Relaxed structures from a DFT study of Ru(CH2CHCHCH2)(PhEt) adsorbed on Ru(10-11)

They can include metastable forms and reference structures, such as a clean host or a free molecule. Learned potentials proposed many of the starting structures, and made any amorphous part.

A slab (C12H16Ru97), relaxed in rev-vdW-DF2 with the first 48 atoms held:
125
Lattice="12.7002 0 0 -2.2867 12.4927 0 0 0 25" pbc="T T F"
Ru -0.196 1.928 6
Ru 6.154 1.928 6
Ru 1.54 4.01 6
Ru 7.89 4.01 6
Ru 3.275 6.092 6
Ru 9.625 6.092 6
Ru -1.339 8.174 6
Ru 5.011 8.174 6
Ru 0.396 10.256 6
Ru 6.746 10.256 6
Ru 2.132 12.338 6
Ru 8.482 12.338 6
Ru 2.401 1.528 6.343
Ru 8.751 1.528 6.343
Ru 4.136 3.61 6.343
Ru 10.486 3.61 6.343
Ru -0.478 5.692 6.343
Ru 5.872 5.692 6.343
Ru 1.257 7.774 6.343
Ru 7.607 7.774 6.343
Ru 2.993 9.856 6.343
Ru 9.343 9.856 6.343
Ru -1.622 11.938 6.343
Ru 4.728 11.938 6.343
Ru 4.419 1.61 8.058
Ru 10.769 1.61 8.058
Ru -0.196 3.692 8.058
Ru 6.154 3.692 8.058
Ru 1.54 5.774 8.058
Ru 7.89 5.774 8.058
Ru 3.275 7.856 8.058
Ru 9.625 7.856 8.058
Ru -1.339 9.939 8.058
Ru 5.011 9.939 8.058
Ru 0.396 12.021 8.058
Ru 6.746 12.021 8.058
Ru 0.665 1.21 8.401
Ru 7.015 1.21 8.401
Ru 2.401 3.292 8.401
Ru 8.751 3.292 8.401
Ru 4.136 5.374 8.401
Ru 10.486 5.374 8.401
Ru -0.478 7.456 8.401
Ru 5.872 7.456 8.401
Ru 1.257 9.539 8.401
Ru 7.607 9.539 8.401
Ru 2.993 11.621 8.401
Ru 9.343 11.621 8.401
Ru 2.675 1.283 10.113
Ru 9.02 1.292 10.149
Ru 4.415 3.38 10.14
Ru 6.157 5.457 10.129
Ru 7.884 7.555 10.145
Ru 9.618 9.621 10.14
Ru -1.362 11.699 10.135
Ru 10.753 3.395 10.158
Ru -0.19 5.458 10.171
Ru 1.558 7.535 10.166
Ru 3.249 9.633 10.16
Ru 5.002 11.722 10.163
Ru 5.261 0.924 10.502
Ru 11.614 0.904 10.479
Ru 0.644 2.985 10.48
Ru 6.994 2.991 10.491
Ru 2.397 5.055 10.483
Ru 8.731 5.071 10.489
Ru 4.149 7.149 10.452
Ru 10.484 7.139 10.482
Ru -0.481 9.217 10.483
Ru 5.859 9.235 10.482
Ru 1.25 11.306 10.482
Ru 7.602 11.308 10.48
Ru 0.954 0.962 12.12
Ru 7.32 0.956 12.139
Ru 2.624 2.942 12.142
Ru 9.066 3.032 12.133
Ru 10.777 5.106 12.135
Ru 4.462 5.205 12.144
Ru 6.165 7.211 12.12
Ru 7.923 9.288 12.148
Ru 3.298 11.384 12.148
Ru 9.638 11.357 12.148
Ru -0.188 7.212 12.161
Ru 1.57 9.31 12.173
Ru 3.5 0.541 12.413
Ru 9.888 0.578 12.424
Ru 11.607 2.656 12.428
Ru 8.727 6.833 12.418
Ru 4.16 8.937 12.415
Ru -0.504 11.02 12.402
Ru 5.873 10.989 12.428
Ru 7.034 4.734 12.481
Ru 2.488 6.841 12.546
Ru 10.489 8.919 12.475
Ru 5.243 2.62 12.597
Ru 0.692 4.656 12.558
Ru 2.989 4.528 13.948
C 0.6 8.025 14.135
C -0.837 7.802 14.151
H 0.911 9.103 14.214
H 0.295 5.36 14.427
H -1.432 8.739 14.381
H 7.232 2.238 14.549
C 6.409 2.96 14.55
C 1.635 7.075 14.531
H 5.896 7.272 14.61
C 6.764 4.36 14.733
C 1.358 5.635 14.748
H -1.227 6.949 14.716
H 7.83 4.592 14.844
C 5.095 2.502 14.866
H 8.293 6.739 14.985
H 4.941 1.436 15.052
H 2.449 7.505 15.131
C 5.827 5.265 15.294
C 4.146 3.43 15.449
C 6.179 6.702 15.536
C 4.535 4.797 15.658
H 1.428 5.253 15.787
C 7.643 6.997 15.844
H 7.785 8.07 16.032
H 3.339 3 16.054
H 3.942 5.427 16.328
H 5.527 7.108 16.327
H 7.998 6.432 16.72

A slab (C12H16Ru97), relaxed in rev-vdW-DF2 with the first 48 atoms held:
125
Lattice="12.7002 0 0 -2.2867 12.4927 0 0 0 25" pbc="T T F"
Ru -0.196 1.928 6
Ru 6.154 1.928 6
Ru 1.54 4.01 6
Ru 7.89 4.01 6
Ru 3.275 6.092 6
Ru 9.625 6.092 6
Ru -1.339 8.174 6
Ru 5.011 8.174 6
Ru 0.396 10.256 6
Ru 6.746 10.256 6
Ru 2.132 12.338 6
Ru 8.482 12.338 6
Ru 2.401 1.528 6.343
Ru 8.751 1.528 6.343
Ru 4.136 3.61 6.343
Ru 10.486 3.61 6.343
Ru -0.478 5.692 6.343
Ru 5.872 5.692 6.343
Ru 1.257 7.774 6.343
Ru 7.607 7.774 6.343
Ru 2.993 9.856 6.343
Ru 9.343 9.856 6.343
Ru -1.622 11.938 6.343
Ru 4.728 11.938 6.343
Ru 4.419 1.61 8.058
Ru 10.769 1.61 8.058
Ru -0.196 3.692 8.058
Ru 6.154 3.692 8.058
Ru 1.54 5.774 8.058
Ru 7.89 5.774 8.058
Ru 3.275 7.856 8.058
Ru 9.625 7.856 8.058
Ru -1.339 9.939 8.058
Ru 5.011 9.939 8.058
Ru 0.396 12.021 8.058
Ru 6.746 12.021 8.058
Ru 0.665 1.21 8.401
Ru 7.015 1.21 8.401
Ru 2.401 3.292 8.401
Ru 8.751 3.292 8.401
Ru 4.136 5.374 8.401
Ru 10.486 5.374 8.401
Ru -0.478 7.456 8.401
Ru 5.872 7.456 8.401
Ru 1.257 9.539 8.401
Ru 7.607 9.539 8.401
Ru 2.993 11.621 8.401
Ru 9.343 11.621 8.401
Ru 2.684 1.27 10.124
Ru 4.402 3.392 10.121
Ru 6.167 5.46 10.12
Ru 7.883 7.558 10.141
Ru 9.62 9.624 10.146
Ru -1.358 11.706 10.139
Ru 9 1.299 10.167
Ru 10.75 3.392 10.16
Ru -0.197 5.447 10.155
Ru 1.546 7.54 10.154
Ru 3.258 9.632 10.152
Ru 5.004 11.728 10.156
Ru 5.263 0.922 10.488
Ru 11.606 0.905 10.479
Ru 0.656 2.981 10.474
Ru 6.991 2.989 10.495
Ru 2.389 5.069 10.527
Ru 8.752 5.07 10.487
Ru 4.128 7.146 10.477
Ru 10.501 7.129 10.48
Ru -0.467 9.211 10.482
Ru 5.86 9.24 10.478
Ru 1.247 11.299 10.483
Ru 7.595 11.317 10.472
Ru 0.948 0.94 12.119
Ru 2.589 2.931 12.138
Ru 9.052 3.048 12.141
Ru 4.519 5.225 12.149
Ru -0.192 7.222 12.123
Ru 6.183 7.219 12.125
Ru 7.91 9.299 12.144
Ru 3.302 11.352 12.12
Ru 9.638 11.364 12.142
Ru 7.293 0.973 12.219
Ru 10.771 5.095 12.159
Ru 1.584 9.313 12.152
Ru 3.533 0.529 12.445
Ru 9.89 0.572 12.424
Ru 11.599 2.616 12.426
Ru 7.051 4.785 12.422
Ru 8.742 6.851 12.412
Ru 4.164 8.939 12.417
Ru 10.466 8.918 12.407
Ru -0.503 10.993 12.412
Ru 5.878 10.989 12.421
Ru 5.213 2.726 12.565
Ru 0.689 4.642 12.589
Ru 2.501 6.835 12.596
Ru 3.184 4.415 13.964
H 6.744 0.788 14.215
C 6.19 1.772 14.238
C -0.15 7.213 14.23
H 4.368 0.555 14.343
C -0.429 5.788 14.335
C 4.742 1.625 14.356
C 1.238 7.64 14.376
H 11.208 5.505 14.458
H 1.411 8.715 14.542
H -0.928 7.904 14.59
H 6.703 2.49 14.885
H 11.9 3.178 14.886
C 0.54 4.861 14.853
C 2.222 6.733 14.893
C 3.89 2.529 15.136
C 1.837 5.386 15.312
H 3.115 7.163 15.352
H 2.95 2.078 15.472
H 0.807 2.83 15.532
C 0.018 3.599 15.511
H 5.325 4.092 15.625
C 4.289 3.753 15.724
H 2.126 5.1 16.331
H 3.793 4.067 16.644
C -0.523 3.857 16.923
H 11.356 4.588 16.903
H 11.794 2.926 17.366
H 0.262 4.25 17.588

A slab (C12H16Ru97), relaxed in rev-vdW-DF2 with the first 48 atoms held:
125
Lattice="12.7002 0 0 -2.2867 12.4927 0 0 0 25" pbc="T T F"
Ru -0.196 1.928 6
Ru 6.154 1.928 6
Ru 1.54 4.01 6
Ru 7.89 4.01 6
Ru 3.275 6.092 6
Ru 9.625 6.092 6
Ru -1.339 8.174 6
Ru 5.011 8.174 6
Ru 0.396 10.256 6
Ru 6.746 10.256 6
Ru 2.132 12.338 6
Ru 8.482 12.338 6
Ru 2.401 1.528 6.343
Ru 8.751 1.528 6.343
Ru 4.136 3.61 6.343
Ru 10.486 3.61 6.343
Ru -0.478 5.692 6.343
Ru 5.872 5.692 6.343
Ru 1.257 7.774 6.343
Ru 7.607 7.774 6.343
Ru 2.993 9.856 6.343
Ru 9.343 9.856 6.343
Ru -1.622 11.938 6.343
Ru 4.728 11.938 6.343
Ru 4.419 1.61 8.058
Ru 10.769 1.61 8.058
Ru -0.196 3.692 8.058
Ru 6.154 3.692 8.058
Ru 1.54 5.774 8.058
Ru 7.89 5.774 8.058
Ru 3.275 7.856 8.058
Ru 9.625 7.856 8.058
Ru -1.339 9.939 8.058
Ru 5.011 9.939 8.058
Ru 0.396 12.021 8.058
Ru 6.746 12.021 8.058
Ru 0.665 1.21 8.401
Ru 7.015 1.21 8.401
Ru 2.401 3.292 8.401
Ru 8.751 3.292 8.401
Ru 4.136 5.374 8.401
Ru 10.486 5.374 8.401
Ru -0.478 7.456 8.401
Ru 5.872 7.456 8.401
Ru 1.257 9.539 8.401
Ru 7.607 9.539 8.401
Ru 2.993 11.621 8.401
Ru 9.343 11.621 8.401
Ru 2.681 1.269 10.113
Ru 4.398 3.395 10.108
Ru 6.166 5.474 10.078
Ru 7.885 7.55 10.135
Ru 9.622 9.625 10.145
Ru -1.358 11.697 10.138
Ru 9 1.311 10.173
Ru 10.741 3.383 10.16
Ru -0.195 5.448 10.166
Ru 1.556 7.536 10.165
Ru 3.261 9.634 10.151
Ru 4.994 11.737 10.169
Ru 5.257 0.93 10.512
Ru 11.599 0.904 10.473
Ru 0.632 2.975 10.469
Ru 6.984 2.998 10.505
Ru 2.389 5.062 10.52
Ru 8.746 5.052 10.504
Ru 10.51 7.129 10.484
Ru 4.141 7.159 10.466
Ru -0.463 9.198 10.486
Ru 5.859 9.251 10.476
Ru 1.254 11.297 10.488
Ru 7.59 11.322 10.471
Ru 0.938 0.929 12.117
Ru 2.573 2.897 12.125
Ru 4.562 5.248 12.106
Ru -0.171 7.204 12.149
Ru 6.206 7.224 12.12
Ru 7.913 9.302 12.136
Ru 3.292 11.368 12.147
Ru 9.636 11.359 12.141
Ru 7.284 0.96 12.198
Ru 9.046 3.058 12.209
Ru 10.784 5.099 12.151
Ru 1.595 9.303 12.155
Ru 3.499 0.514 12.422
Ru 9.899 0.558 12.427
Ru 11.613 2.613 12.423
Ru 8.761 6.863 12.408
Ru 4.171 8.946 12.417
Ru 10.468 8.918 12.408
Ru -0.505 10.976 12.414
Ru 5.872 10.986 12.425
Ru 7.078 4.809 12.493
Ru 5.178 2.704 12.557
Ru 0.694 4.64 12.6
Ru 2.527 6.81 12.608
Ru 3.27 4.374 13.843
C 7.623 3.47 14.097
C 6.626 2.38 14.194
H 8.682 3.047 14.203
H 7.063 1.339 14.264
C -0.021 7.06 14.273
C -0.225 5.62 14.44
C 1.344 7.553 14.436
H 11.436 5.291 14.594
H -0.828 7.715 14.636
H 1.471 8.636 14.58
C 5.309 2.463 14.777
H 7.569 4.258 14.875
C 2.373 6.702 14.945
H 4.862 1.495 15.031
H -0.437 3.002 15.024
C 0.794 4.763 14.975
H 3.276 7.17 15.344
C 4.648 3.633 15.359
C 2.081 5.338 15.363
H 1.208 2.741 15.601
C 0.373 3.46 15.624
H 5.298 4.498 15.56
H 4.031 3.379 16.233
H 2.509 5.007 16.317
C -0.114 3.673 17.064
H 11.726 4.359 17.091
H -0.424 2.717 17.51
H 0.678 4.102 17.696

A slab (C12H16Ru97), relaxed in rev-vdW-DF2 with the first 48 atoms held:
125
Lattice="12.7002 0 0 -2.2867 12.4927 0 0 0 25" pbc="T T F"
Ru -0.196 1.928 6
Ru 6.154 1.928 6
Ru 1.54 4.01 6
Ru 7.89 4.01 6
Ru 3.275 6.092 6
Ru 9.625 6.092 6
Ru -1.339 8.174 6
Ru 5.011 8.174 6
Ru 0.396 10.256 6
Ru 6.746 10.256 6
Ru 2.132 12.338 6
Ru 8.482 12.338 6
Ru 2.401 1.528 6.343
Ru 8.751 1.528 6.343
Ru 4.136 3.61 6.343
Ru 10.486 3.61 6.343
Ru -0.478 5.692 6.343
Ru 5.872 5.692 6.343
Ru 1.257 7.774 6.343
Ru 7.607 7.774 6.343
Ru 2.993 9.856 6.343
Ru 9.343 9.856 6.343
Ru -1.622 11.938 6.343
Ru 4.728 11.938 6.343
Ru 4.419 1.61 8.058
Ru 10.769 1.61 8.058
Ru -0.196 3.692 8.058
Ru 6.154 3.692 8.058
Ru 1.54 5.774 8.058
Ru 7.89 5.774 8.058
Ru 3.275 7.856 8.058
Ru 9.625 7.856 8.058
Ru -1.339 9.939 8.058
Ru 5.011 9.939 8.058
Ru 0.396 12.021 8.058
Ru 6.746 12.021 8.058
Ru 0.665 1.21 8.401
Ru 7.015 1.21 8.401
Ru 2.401 3.292 8.401
Ru 8.751 3.292 8.401
Ru 4.136 5.374 8.401
Ru 10.486 5.374 8.401
Ru -0.478 7.456 8.401
Ru 5.872 7.456 8.401
Ru 1.257 9.539 8.401
Ru 7.607 9.539 8.401
Ru 2.993 11.621 8.401
Ru 9.343 11.621 8.401
Ru 2.695 1.294 10.131
Ru 4.42 3.393 10.147
Ru 7.874 7.539 10.132
Ru 9.618 9.612 10.102
Ru -1.353 11.705 10.113
Ru 9.041 1.291 10.157
Ru 10.781 3.371 10.165
Ru -0.223 5.477 10.173
Ru 6.153 5.453 10.153
Ru 1.526 7.561 10.168
Ru 3.249 9.623 10.167
Ru 4.993 11.721 10.154
Ru 5.27 0.901 10.482
Ru 11.637 0.888 10.485
Ru 0.665 2.996 10.467
Ru 7.023 2.976 10.482
Ru 2.384 5.076 10.479
Ru 8.751 5.051 10.489
Ru 4.124 7.145 10.478
Ru 10.475 7.149 10.498
Ru -0.5 9.241 10.5
Ru 5.848 9.225 10.475
Ru 1.223 11.312 10.499
Ru 7.596 11.301 10.462
Ru 7.324 0.937 12.136
Ru 2.708 3.062 12.12
Ru 6.162 7.193 12.143
Ru 7.886 9.274 12.115
Ru 9.543 11.279 12.145
Ru 3.31 11.365 12.14
Ru 1.026 1.095 12.158
Ru 9.042 3.023 12.176
Ru 4.455 5.122 12.15
Ru 10.797 5.138 12.172
Ru -0.183 7.197 12.16
Ru 1.56 9.307 12.187
Ru 3.577 0.612 12.425
Ru 5.265 2.666 12.421
Ru 0.698 4.761 12.424
Ru 2.414 6.816 12.426
Ru 8.703 6.838 12.401
Ru 4.143 8.898 12.43
Ru 5.857 10.978 12.42
Ru 9.896 0.475 12.485
Ru 7.024 4.738 12.464
Ru 10.467 8.869 12.539
Ru -0.49 11.068 12.532
Ru 11.712 2.64 12.559
Ru 12.244 0.299 13.903
C 8.568 3.519 14.214
C 9.993 3.786 14.193
H 10.265 4.877 14.229
C 0.074 9.827 14.247
C -0.917 8.741 14.313
H 7.939 4.426 14.426
H 1.144 9.515 14.357
H -0.527 7.73 14.527
H 1.693 12.075 14.484
C 11.063 2.901 14.626
C -0.249 11.153 14.748
H 8.205 2.647 14.766
C 10.443 9.056 14.761
H 9.827 1.15 15.041
C 10.874 1.501 15.05
H 11.916 3.425 15.077
H 9.787 8.243 15.081
C 0.855 12.073 15.226
H 2.752 0.611 15.28
C 10.152 10.359 15.287
C -1.576 11.373 15.324
H 9.194 10.509 15.79
H 11.323 1.274 16.038
H -1.658 12.156 16.092
H 1.888 10.651 16.523
C 1.439 11.653 16.581
H 2.219 12.358 16.901
H 0.656 11.631 17.356
